Relaxed surfaces of ZnTe3La4 (Pm-3m)

Miller indices refer to the conventional cell with roughly a = 6.4 Å. A slab's termination, or an adsorbate's site, needn't be the most stable one. Unless it was free, the lattice is the bulk crystal's, which may come from another functional.

A (100) slab (8 La, 6 Te and 2 Zn atoms), relaxed in RPBE with the first 8 atoms held:
16
Lattice="6.5089 0 0 0 6.5089 0 0 0 25.4033" pbc="T T F"
Te 3.254 0 6.336
Te 0 3.254 6.336
La 3.254 3.254 6.743
La 0 0 6.864
Zn 0 0 9.824
La 3.254 0 9.824
La 0 3.254 9.824
Te 3.254 3.254 9.824
Te 3.254 0 13.027
Te 0 3.254 13.027
La 0 0 13.087
La 3.254 3.254 13.151
Zn 0 0 16.128
La 3.254 0 16.169
La 0 3.254 16.169
Te 3.254 3.254 16.611

A (100) slab (8 La, 6 Te and 2 Zn atoms), relaxed in RPBE with the first 8 atoms held:
16
Lattice="6.5089 0 0 0 6.5089 0 0 0 25.4033" pbc="T T F"
Te 3.254 3.254 6.311
La 3.254 0 6.696
La 0 3.254 6.696
Zn 0 0 6.759
La 0 0 9.824
Te 3.254 0 9.824
Te 0 3.254 9.824
La 3.254 3.254 9.824
Zn 0 0 12.988
Te 3.254 3.254 13.004
La 3.254 0 13.118
La 0 3.254 13.118
La 0 0 15.98
La 3.254 3.254 16.102
Te 3.254 0 16.562
Te 0 3.254 16.562

A (100) slab with H added as an adsorbate (1 H, 8 La, 6 Te and 2 Zn atoms), relaxed in RPBE with the first 8 atoms held:
17
Lattice="6.5089 0 0 0 6.5089 0 0 0 25.4033" pbc="T T F"
Te 3.254 0 6.336
Te 0 3.254 6.336
La 3.254 3.254 6.743
La 0 0 6.864
Zn 0 0 9.824
La 3.254 0 9.824
La 0 3.254 9.824
Te 3.254 3.254 9.824
Te 3.226 0.034 13.048
Te 0.034 3.226 13.048
La 6.477 6.477 13.045
La 3.285 3.285 13.111
Zn 0.095 0.095 16.13
La 6.432 3.457 16.194
La 3.457 6.432 16.194
Te 3.169 3.169 16.529
H 5.487 5.487 17.103

A (100) slab with H added as an adsorbate (1 H, 8 La, 6 Te and 2 Zn atoms), relaxed in RPBE with the first 8 atoms held:
17
Lattice="6.5089 0 0 0 6.5089 0 0 0 25.4033" pbc="T T F"
Te 3.254 0 6.336
Te 0 3.254 6.336
La 3.254 3.254 6.743
La 0 0 6.864
Zn 0 0 9.824
La 3.254 0 9.824
La 0 3.254 9.824
Te 3.254 3.254 9.824
Te 3.243 0 13.025
Te 0.055 3.254 13.035
La 6.494 0 13.097
La 3.308 3.254 13.125
Zn 0 0 16.133
La 3.357 0 16.175
La 6.48 3.254 16.169
Te 3.226 3.254 16.578
H 5.349 0 17.445

A (100) slab with H added as an adsorbate (1 H, 8 La, 6 Te and 2 Zn atoms), relaxed in RPBE with the first 8 atoms held:
17
Lattice="6.5089 0 0 0 6.5089 0 0 0 25.4033" pbc="T T F"
Te 3.254 0 6.336
Te 0 3.254 6.336
La 3.254 3.254 6.743
La 0 0 6.864
Zn 0 0 9.824
La 3.254 0 9.824
La 0 3.254 9.824
Te 3.254 3.254 9.824
Te 3.254 0 13.032
Te 0 3.254 13.032
La 0 0 13.092
La 3.254 3.254 13.128
Zn 0 0 16.058
La 3.254 0 16.161
La 0 3.254 16.161
Te 3.254 3.254 16.591
H 0 0 17.729

A (100) slab with S added as an adsorbate (8 La, 1 S, 6 Te and 2 Zn atoms), relaxed in RPBE with the first 8 atoms held:
17
Lattice="6.5089 0 0 0 6.5089 0 0 0 25.4033" pbc="T T F"
Te 3.254 0 6.336
Te 0 3.254 6.336
La 3.254 3.254 6.743
La 0 0 6.864
Zn 0 0 9.824
La 3.254 0 9.824
La 0 3.254 9.824
Te 3.254 3.254 9.824
Te 3.244 0.022 13.084
Te 0.022 3.244 13.084
La 3.273 3.273 13.066
La 6.495 6.495 13.057
Zn 0.174 0.174 16.116
La 6.433 3.518 16.319
La 3.518 6.433 16.319
Te 3.137 3.137 16.354
S 5.592 5.592 17.985

A (100) slab with S added as an adsorbate (8 La, 1 S, 6 Te and 2 Zn atoms), relaxed in RPBE with the first 8 atoms held:
17
Lattice="6.5089 0 0 0 6.5089 0 0 0 25.4033" pbc="T T F"
Te 3.254 0 6.336
Te 0 3.254 6.336
La 3.254 3.254 6.743
La 0 0 6.864
Zn 0 0 9.824
La 3.254 0 9.824
La 0 3.254 9.824
Te 3.254 3.254 9.824
La 6.504 0 12.986
Te 3.25 0 13.054
Te 0.029 3.254 13.113
La 3.282 3.254 13.088
Zn 0.249 0 15.957
La 3.537 0 16.269
La 6.402 3.254 16.322
Te 3.138 3.254 16.443
S 5.666 0 17.995
